Relaxed structures from a DFT study of Sn(NMe2)4 adsorbed on Mo(110), with half a layer of O in threefold hollows (2×1)

They can include metastable forms and reference structures, such as a clean host or a free molecule. Learned potentials proposed many of the starting structures, and made any amorphous part.

A slab (C8H24Mo64N4O8Sn), relaxed in r2SCAN+rVV10 with the first 32 atoms held:
109
Lattice="10.8912 0 0 -3.6304 10.2683 0 0 0 32" pbc="T T F"
Mo 0.908 1.284 5
Mo 3.63 1.284 5
Mo 6.353 1.284 5
Mo 9.076 1.284 5
Mo 0 3.851 5
Mo 2.723 3.851 5
Mo 5.446 3.851 5
Mo 8.168 3.851 5
Mo -0.908 6.418 5
Mo 1.815 6.418 5
Mo 4.538 6.418 5
Mo 7.261 6.418 5
Mo -1.815 8.985 5
Mo 0.908 8.985 5
Mo 3.63 8.985 5
Mo 6.353 8.985 5
Mo 0 0 7.223
Mo 2.723 0 7.223
Mo 5.446 0 7.223
Mo 8.168 0 7.223
Mo -0.908 2.567 7.223
Mo 1.815 2.567 7.223
Mo 4.538 2.567 7.223
Mo 7.261 2.567 7.223
Mo -1.815 5.134 7.223
Mo 0.908 5.134 7.223
Mo 3.63 5.134 7.223
Mo 6.353 5.134 7.223
Mo -2.723 7.701 7.223
Mo 0 7.701 7.223
Mo 2.723 7.701 7.223
Mo 5.446 7.701 7.223
Mo 3.608 1.288 9.417
Mo 9.051 1.3 9.422
Mo 2.714 3.874 9.445
Mo 8.138 3.872 9.435
Mo 1.828 6.416 9.443
Mo 7.252 6.424 9.442
Mo 0.892 9.002 9.42
Mo 6.336 9.012 9.409
Mo 0.903 1.294 9.477
Mo 6.343 1.293 9.484
Mo -0.017 3.871 9.483
Mo 5.421 3.872 9.497
Mo -0.907 6.425 9.484
Mo 4.553 6.422 9.501
Mo -1.823 8.992 9.471
Mo 3.622 8.996 9.474
Mo 5.332 0.067 11.629
Mo 10.778 0.072 11.628
Mo 4.404 2.632 11.603
Mo 9.838 2.635 11.607
Mo 2.618 7.765 11.598
Mo 8.069 7.828 11.593
Mo 1.801 2.517 11.667
Mo 7.238 2.539 11.687
Mo 0.919 5.086 11.678
Mo 8.955 5.181 11.681
Mo 0.028 7.657 11.676
Mo 5.461 7.69 11.658
Mo -0.882 10.241 11.681
Mo 4.549 10.245 11.682
Mo 6.442 5.157 11.752
Mo 3.472 5.108 11.858
O 1.296 0.893 12.809
O 6.75 0.904 12.81
O 0.359 3.456 12.798
O -0.462 6.046 12.828
O -1.37 8.624 12.797
O 4.043 8.617 12.79
O 5.792 3.47 12.91
O 5.074 6.132 12.939
N 7.527 5.261 13.972
N 3.333 4.628 14.108
H 7.261 7.367 14.093
H 3.509 2.511 14.248
H 1.84 3.129 14.336
H 8.195 3.256 14.253
H -1.946 6.81 14.3
H 2.769 6.661 14.409
H -1.433 4.486 14.456
C 7.902 6.583 14.516
C 2.875 3.323 14.62
C 8.402 4.26 14.63
H 1.444 5.489 14.555
H 6.602 1.952 14.793
Sn 5.436 4.859 14.756
C 2.503 5.665 14.768
H 4.505 7.803 14.826
H 5.204 1.298 15.632
H 7.765 6.612 15.6
C 6.065 1.983 15.736
H 2.923 3.304 15.714
H 8.225 4.253 15.713
C 4.951 7.723 15.814
H 5.828 8.394 15.831
H 2.651 5.647 15.855
N 5.657 3.322 16.089
N 5.31 6.363 16.143
H 6.717 1.561 16.515
H 4.229 8.124 16.543
H 4.103 2.553 17.306
C 4.889 3.324 17.318
C 6.049 6.302 17.386
H 6.86 7.049 17.413
H 4.412 4.288 17.494
H 6.494 5.319 17.54
H 5.533 3.105 18.184
H 5.397 6.516 18.246

A slab (C8H24Mo64N4O8Sn), relaxed in r2SCAN+rVV10 with the first 32 atoms held:
109
Lattice="10.8912 0 0 -3.6304 10.2683 0 0 0 32" pbc="T T F"
Mo 0.908 1.284 5
Mo 3.63 1.284 5
Mo 6.353 1.284 5
Mo 9.076 1.284 5
Mo 0 3.851 5
Mo 2.723 3.851 5
Mo 5.446 3.851 5
Mo 8.168 3.851 5
Mo -0.908 6.418 5
Mo 1.815 6.418 5
Mo 4.538 6.418 5
Mo 7.261 6.418 5
Mo -1.815 8.985 5
Mo 0.908 8.985 5
Mo 3.63 8.985 5
Mo 6.353 8.985 5
Mo 0 0 7.223
Mo 2.723 0 7.223
Mo 5.446 0 7.223
Mo 8.168 0 7.223
Mo -0.908 2.567 7.223
Mo 1.815 2.567 7.223
Mo 4.538 2.567 7.223
Mo 7.261 2.567 7.223
Mo -1.815 5.134 7.223
Mo 0.908 5.134 7.223
Mo 3.63 5.134 7.223
Mo 6.353 5.134 7.223
Mo -2.723 7.701 7.223
Mo 0 7.701 7.223
Mo 2.723 7.701 7.223
Mo 5.446 7.701 7.223
Mo 3.608 1.287 9.417
Mo 9.052 1.3 9.422
Mo 2.714 3.874 9.444
Mo 8.138 3.872 9.435
Mo 1.828 6.415 9.443
Mo 7.251 6.424 9.441
Mo 0.892 9.002 9.42
Mo 6.336 9.012 9.409
Mo 0.903 1.294 9.477
Mo 6.343 1.292 9.484
Mo -0.017 3.87 9.482
Mo 5.42 3.872 9.497
Mo -0.907 6.425 9.483
Mo 4.554 6.421 9.502
Mo -1.823 8.992 9.471
Mo 3.623 8.995 9.474
Mo 5.333 0.066 11.629
Mo 10.778 0.072 11.628
Mo 4.404 2.632 11.602
Mo 9.838 2.634 11.607
Mo 2.618 7.766 11.598
Mo 8.069 7.827 11.594
Mo 1.802 2.517 11.667
Mo 7.238 2.538 11.686
Mo 0.921 5.086 11.678
Mo 8.957 5.183 11.675
Mo 0.028 7.658 11.676
Mo 5.462 7.689 11.659
Mo -0.882 10.24 11.681
Mo 4.549 10.244 11.683
Mo 6.444 5.157 11.754
Mo 3.474 5.107 11.858
O 1.297 0.893 12.81
O 6.75 0.904 12.809
O 0.359 3.456 12.797
O -0.461 6.045 12.826
O -1.371 8.623 12.798
O 4.044 8.616 12.791
O 5.79 3.469 12.909
O 5.074 6.131 12.941
N 7.518 5.256 13.974
N 3.329 4.631 14.109
H 7.257 7.364 14.094
H 8.189 3.252 14.249
H 3.495 2.514 14.259
H 1.829 3.14 14.339
H -1.951 6.803 14.299
H -1.438 4.482 14.445
H 2.775 6.667 14.407
C 7.896 6.578 14.517
C 2.864 3.33 14.626
C 8.398 4.256 14.626
H 1.444 5.504 14.553
H 6.607 1.948 14.788
Sn 5.431 4.854 14.759
C 2.504 5.674 14.767
H 4.509 7.802 14.838
H 5.196 1.294 15.605
H 7.762 6.608 15.601
C 6.059 1.973 15.724
H 2.908 3.317 15.719
H 8.226 4.247 15.709
C 4.959 7.717 15.825
H 5.842 8.38 15.837
H 2.651 5.657 15.853
N 5.654 3.312 16.086
N 5.307 6.354 16.151
H 6.699 1.542 16.507
H 4.245 8.125 16.557
H 4.094 2.533 17.29
C 4.881 3.304 17.311
C 6.044 6.283 17.394
H 6.858 7.026 17.427
H 4.404 4.268 17.494
H 6.485 5.297 17.543
H 5.521 3.078 18.178
H 5.392 6.495 18.255

A slab (C8H24Mo64N4O8Sn), relaxed in r2SCAN+rVV10 with the first 32 atoms held:
109
Lattice="10.8912 0 0 -3.6304 10.2683 0 0 0 32" pbc="T T F"
Mo 0.908 1.284 5
Mo 3.63 1.284 5
Mo 6.353 1.284 5
Mo 9.076 1.284 5
Mo 0 3.851 5
Mo 2.723 3.851 5
Mo 5.446 3.851 5
Mo 8.168 3.851 5
Mo -0.908 6.418 5
Mo 1.815 6.418 5
Mo 4.538 6.418 5
Mo 7.261 6.418 5
Mo -1.815 8.985 5
Mo 0.908 8.985 5
Mo 3.63 8.985 5
Mo 6.353 8.985 5
Mo 0 0 7.223
Mo 2.723 0 7.223
Mo 5.446 0 7.223
Mo 8.168 0 7.223
Mo -0.908 2.567 7.223
Mo 1.815 2.567 7.223
Mo 4.538 2.567 7.223
Mo 7.261 2.567 7.223
Mo -1.815 5.134 7.223
Mo 0.908 5.134 7.223
Mo 3.63 5.134 7.223
Mo 6.353 5.134 7.223
Mo -2.723 7.701 7.223
Mo 0 7.701 7.223
Mo 2.723 7.701 7.223
Mo 5.446 7.701 7.223
Mo 3.608 1.286 9.415
Mo 9.051 1.3 9.423
Mo 2.714 3.873 9.443
Mo 8.138 3.871 9.436
Mo 1.829 6.416 9.444
Mo 7.252 6.424 9.441
Mo 0.893 9.002 9.42
Mo 6.336 9.012 9.411
Mo 0.903 1.293 9.477
Mo 6.344 1.292 9.485
Mo -0.018 3.87 9.482
Mo 5.421 3.873 9.493
Mo -0.907 6.424 9.484
Mo 4.553 6.422 9.501
Mo -1.823 8.992 9.471
Mo 3.622 8.995 9.476
Mo 5.334 0.066 11.63
Mo 10.778 0.072 11.63
Mo 4.401 2.633 11.594
Mo 9.837 2.632 11.604
Mo 2.62 7.768 11.601
Mo 8.07 7.827 11.594
Mo 1.802 2.515 11.669
Mo 7.237 2.538 11.691
Mo 0.92 5.083 11.675
Mo 6.443 5.162 11.745
Mo 8.956 5.184 11.68
Mo 0.029 7.658 11.676
Mo 5.461 7.692 11.659
Mo -0.881 10.239 11.682
Mo 4.547 10.244 11.688
Mo 3.471 5.102 11.857
O 1.296 0.891 12.811
O 6.747 0.908 12.815
O 0.361 3.452 12.794
O -0.457 6.045 12.827
O -1.369 8.622 12.798
O 4.047 8.615 12.798
O 5.782 3.478 12.896
O 5.075 6.127 12.936
N 7.52 5.274 13.966
H 7.425 7.396 14.04
N 3.315 4.645 14.108
H 3.174 2.525 14.18
H -1.485 4.314 14.293
H 7.993 3.228 14.353
H -1.866 6.714 14.409
H 3 6.731 14.434
H 1.526 5.732 14.458
C 7.953 6.57 14.534
H 1.669 3.375 14.554
C 8.359 4.228 14.599
H 5.088 1.777 14.679
C 2.753 3.404 14.676
Sn 5.426 4.854 14.744
C 2.583 5.77 14.741
H 5.493 7.936 14.78
H 6.616 1.45 15.476
C 5.621 1.898 15.62
H 7.701 6.626 15.599
H 2.994 3.331 15.743
H 8.332 4.339 15.688
H 2.642 5.706 15.833
C 5.207 7.749 15.813
H 4.193 8.162 15.937
N 5.695 3.284 16.027
N 5.253 6.342 16.141
H 5.098 1.303 16.384
H 5.877 8.333 16.462
H 7.462 2.898 17.131
C 6.499 3.427 17.223
H 6.71 4.474 17.443
C 4.663 6.083 17.437
H 3.69 6.591 17.543
H 4.5 5.017 17.597
H 5.982 2.999 18.095
H 5.303 6.453 18.254

A slab (C8H24Mo64N4O8Sn), relaxed in r2SCAN+rVV10 with the first 32 atoms held:
109
Lattice="10.8912 0 0 -3.6304 10.2683 0 0 0 32" pbc="T T F"
Mo 0.908 1.284 5
Mo 3.63 1.284 5
Mo 6.353 1.284 5
Mo 9.076 1.284 5
Mo 0 3.851 5
Mo 2.723 3.851 5
Mo 5.446 3.851 5
Mo 8.168 3.851 5
Mo -0.908 6.418 5
Mo 1.815 6.418 5
Mo 4.538 6.418 5
Mo 7.261 6.418 5
Mo -1.815 8.985 5
Mo 0.908 8.985 5
Mo 3.63 8.985 5
Mo 6.353 8.985 5
Mo 0 0 7.223
Mo 2.723 0 7.223
Mo 5.446 0 7.223
Mo 8.168 0 7.223
Mo -0.908 2.567 7.223
Mo 1.815 2.567 7.223
Mo 4.538 2.567 7.223
Mo 7.261 2.567 7.223
Mo -1.815 5.134 7.223
Mo 0.908 5.134 7.223
Mo 3.63 5.134 7.223
Mo 6.353 5.134 7.223
Mo -2.723 7.701 7.223
Mo 0 7.701 7.223
Mo 2.723 7.701 7.223
Mo 5.446 7.701 7.223
Mo 3.609 1.297 9.395
Mo 2.712 3.876 9.405
Mo 1.796 6.428 9.398
Mo 7.251 6.428 9.434
Mo 0.884 8.986 9.397
Mo 0.895 1.297 9.503
Mo 6.341 1.281 9.459
Mo 9.064 1.29 9.483
Mo 5.457 3.845 9.474
Mo -0.003 3.863 9.478
Mo 8.147 3.85 9.462
Mo -0.924 6.414 9.482
Mo 4.544 6.431 9.467
Mo -1.841 9.005 9.488
Mo 3.624 8.986 9.462
Mo 6.344 9.027 9.481
Mo 5.332 0.095 11.564
Mo 1.855 2.547 11.641
Mo 4.45 2.631 11.583
Mo 3.511 5.221 11.595
Mo 2.617 7.781 11.593
Mo 8.076 7.78 11.618
Mo -0.891 10.246 11.647
Mo 9.906 2.601 11.658
Mo 0.936 5.102 11.667
Mo 6.358 5.117 11.667
Mo 8.968 5.208 11.658
Mo 0.049 7.661 11.653
Mo 5.437 7.677 11.679
Mo 4.538 10.249 11.732
Mo 7.344 2.576 11.911
Mo 10.759 0 12.007
O 6.672 0.825 12.834
O 0.457 3.492 12.798
O 5.735 3.542 12.776
O 4.928 6.042 12.787
O -0.473 6.061 12.801
O -1.328 8.591 12.762
O 3.971 8.57 12.811
O 1.503 1.02 12.854
H 8.052 4.894 14.029
N 7.919 2.776 14.146
H -1.259 4.047 14.132
H 7.154 7.362 14.096
N 7.293 9.483 14.141
H 5.579 8.214 14.189
Sn 9.378 0.999 14.489
C 8.596 4.029 14.473
C 6.619 8.241 14.511
H 1.869 0.121 14.726
H 2.858 9.977 14.729
H 6.109 1.854 14.775
H 1.416 2.194 14.758
H -1.872 8.654 15.03
C -2.43 9.594 15.03
C 6.762 2.671 15.065
H 6.187 3.6 15.056
H 0.868 3.666 15.565
H 8.603 4.214 15.553
H 6.619 8.102 15.597
H 3.408 8.534 15.581
C 3.323 9.631 15.646
C 0.945 2.57 15.661
N -0.339 1.95 15.888
N 4.605 10.261 15.865
H -2.769 9.801 16.05
H 7.116 2.486 16.083
H 1.614 2.364 16.511
H 2.647 9.857 16.485
C 9.936 2.488 17.081
H -0.986 3.589 17.077
H 5.241 8.653 17.095
C 5.221 9.753 17.072
H 8.921 2.114 17.211
H 6.24 10.121 17.186
H -0.377 2.195 17.971
H 4.649 10.075 17.957

A slab (C8H24Mo64N4O8Sn), relaxed in rev-vdW-DF2 with the first 32 atoms held:
109
Lattice="10.9054 0 0 -3.6351 10.2817 0 0 0 32.0416" pbc="T T F"
Mo 0.909 1.286 5.007
Mo 3.635 1.286 5.007
Mo 6.361 1.286 5.007
Mo 9.088 1.286 5.007
Mo 0 3.856 5.007
Mo 2.727 3.856 5.007
Mo 5.453 3.856 5.007
Mo 8.179 3.856 5.007
Mo -0.909 6.426 5.007
Mo 1.817 6.426 5.007
Mo 4.544 6.426 5.007
Mo 7.27 6.426 5.007
Mo -1.817 8.997 5.007
Mo 0.909 8.997 5.007
Mo 3.635 8.997 5.007
Mo 6.361 8.997 5.007
Mo 0 0 7.232
Mo 2.727 0 7.232
Mo 5.453 0 7.232
Mo 8.179 0 7.232
Mo -0.909 2.57 7.232
Mo 1.817 2.57 7.232
Mo 4.544 2.57 7.232
Mo 7.27 2.57 7.232
Mo -1.817 5.141 7.232
Mo 0.909 5.141 7.232
Mo 3.635 5.141 7.232
Mo 6.361 5.141 7.232
Mo -2.727 7.711 7.232
Mo 0 7.711 7.232
Mo 2.727 7.711 7.232
Mo 5.453 7.711 7.232
Mo 3.612 1.288 9.426
Mo 9.061 1.303 9.433
Mo 8.142 3.877 9.446
Mo 0.892 9.013 9.432
Mo 6.343 9.024 9.422
Mo 0.903 1.296 9.487
Mo 6.35 1.293 9.497
Mo -0.016 3.87 9.49
Mo 2.717 3.879 9.455
Mo 5.428 3.881 9.51
Mo -0.909 6.434 9.489
Mo 1.831 6.423 9.456
Mo 4.558 6.425 9.521
Mo 7.25 6.435 9.453
Mo -1.827 9.002 9.484
Mo 3.627 9.007 9.487
Mo 5.338 0.073 11.647
Mo 10.787 0.082 11.642
Mo 4.409 2.644 11.616
Mo 9.853 2.64 11.621
Mo 8.984 5.216 11.645
Mo 2.62 7.785 11.615
Mo 8.079 7.84 11.613
Mo 1.796 2.524 11.676
Mo 7.239 2.552 11.701
Mo 0.921 5.096 11.687
Mo 0.024 7.678 11.688
Mo 5.464 7.701 11.678
Mo -0.891 10.259 11.694
Mo 4.546 10.267 11.694
Mo 6.453 5.171 11.812
Mo 3.477 5.111 11.889
O 1.305 0.897 12.835
O 6.763 0.912 12.84
O 0.36 3.465 12.819
O -0.47 6.051 12.837
O -1.373 8.634 12.827
O 4.053 8.636 12.816
O 5.788 3.465 12.92
O 5.049 6.15 12.965
N 7.418 5.264 14.08
N 3.266 4.671 14.159
H 7.191 7.384 14.21
H 3.46 2.546 14.296
H 8.093 3.244 14.282
H -2.02 6.795 14.321
H 1.778 3.158 14.392
H -1.529 4.477 14.446
H 2.668 6.708 14.443
H 1.353 5.509 14.591
C 7.843 6.585 14.601
C 2.82 3.357 14.678
C 8.323 4.246 14.672
C 2.415 5.705 14.812
H 6.464 1.987 14.866
Sn 5.362 4.922 14.893
H 4.38 7.861 14.917
H 5.057 1.351 15.74
H 7.782 6.614 15.701
C 5.948 2.012 15.831
H 2.868 3.341 15.779
H 8.204 4.215 15.771
H 2.556 5.694 15.908
C 4.849 7.808 15.906
H 5.737 8.479 15.881
N 5.593 3.36 16.231
N 5.206 6.452 16.274
H 6.613 1.551 16.59
H 4.141 8.242 16.642
H 3.986 2.616 17.423
C 4.813 3.356 17.458
C 5.974 6.42 17.506
H 6.806 7.157 17.493
H 4.376 4.342 17.666
H 6.407 5.427 17.688
H 5.45 3.078 18.322
H 5.337 6.679 18.376

A slab (C8H24Mo64N4O8Sn), relaxed in vdW-DF2 with the first 32 atoms held:
109
Lattice="11.1831 0 0 -3.7277 10.5435 0 0 0 32.8576" pbc="T T F"
Mo 0.932 1.318 5.134
Mo 3.727 1.318 5.134
Mo 6.523 1.318 5.134
Mo 9.319 1.318 5.134
Mo 0 3.954 5.134
Mo 2.796 3.954 5.134
Mo 5.592 3.954 5.134
Mo 8.387 3.954 5.134
Mo -0.932 6.59 5.134
Mo 1.864 6.59 5.134
Mo 4.66 6.59 5.134
Mo 7.456 6.59 5.134
Mo -1.864 9.226 5.134
Mo 0.932 9.226 5.134
Mo 3.727 9.226 5.134
Mo 6.523 9.226 5.134
Mo 0 0 7.417
Mo 2.796 0 7.417
Mo 5.592 0 7.417
Mo 8.387 0 7.417
Mo -0.932 2.636 7.417
Mo 1.864 2.636 7.417
Mo 4.66 2.636 7.417
Mo 7.456 2.636 7.417
Mo -1.864 5.272 7.417
Mo 0.932 5.272 7.417
Mo 3.727 5.272 7.417
Mo 6.523 5.272 7.417
Mo -2.796 7.907 7.417
Mo 0 7.907 7.417
Mo 2.796 7.907 7.417
Mo 5.592 7.907 7.417
Mo 0.93 1.327 9.73
Mo 3.706 1.32 9.67
Mo 6.517 1.324 9.741
Mo 9.294 1.335 9.674
Mo -0.01 3.966 9.728
Mo 2.787 3.98 9.695
Mo 8.348 3.977 9.684
Mo -0.928 6.597 9.726
Mo 1.884 6.586 9.703
Mo 7.433 6.6 9.694
Mo -1.871 9.232 9.726
Mo 0.912 9.244 9.671
Mo 3.723 9.238 9.73
Mo 6.502 9.255 9.662
Mo 5.567 3.983 9.752
Mo 4.681 6.586 9.778
Mo 11.049 0.075 11.941
Mo 4.504 2.727 11.913
Mo 10.092 2.711 11.916
Mo 9.214 5.348 11.92
Mo 2.668 8.001 11.907
Mo 8.271 8.046 11.905
Mo 5.464 0.065 11.951
Mo 1.857 2.57 11.975
Mo 7.442 2.603 11.999
Mo 0.97 5.211 11.988
Mo 0.042 7.862 11.989
Mo 5.622 7.878 11.988
Mo -0.889 10.506 12.004
Mo 4.683 10.516 12.003
Mo 6.648 5.296 12.131
Mo 3.549 5.22 12.23
O 1.334 0.907 13.134
O 6.926 0.926 13.143
O 0.369 3.535 13.114
O -0.489 6.187 13.128
O -1.416 8.833 13.127
O 4.162 8.842 13.121
O 5.941 3.543 13.196
O 5.177 6.284 13.281
N 3.272 4.902 14.606
N 7.552 5.396 14.593
H 7.392 7.529 14.749
H 3.373 2.771 14.835
H 8.199 3.363 14.782
H -2.125 6.907 14.761
H 2.734 6.971 14.829
H 1.728 3.441 14.867
H 9.501 4.564 14.895
H 1.38 5.834 14.977
C 8.038 6.723 15.102
C 2.76 3.608 15.173
C 8.462 4.348 15.164
C 2.434 5.999 15.218
H 6.505 2.158 15.288
Sn 5.437 5.138 15.387
H 4.454 8.115 15.392
H 5.052 1.546 16.079
C 5.967 2.144 16.231
H 8.046 6.747 16.197
H 2.782 3.636 16.266
H 8.389 4.319 16.257
H 2.547 6.013 16.307
H 5.868 8.691 16.278
C 4.951 8.083 16.359
N 5.678 3.502 16.721
N 5.233 6.704 16.787
H 6.582 1.611 16.971
H 4.298 8.578 17.094
H 3.992 2.77 17.839
C 4.853 3.449 17.942
C 6.036 6.687 18.022
H 6.912 7.352 17.959
H 4.477 4.434 18.214
H 6.393 5.684 18.253
H 5.46 3.074 18.779
H 5.428 7.036 18.87
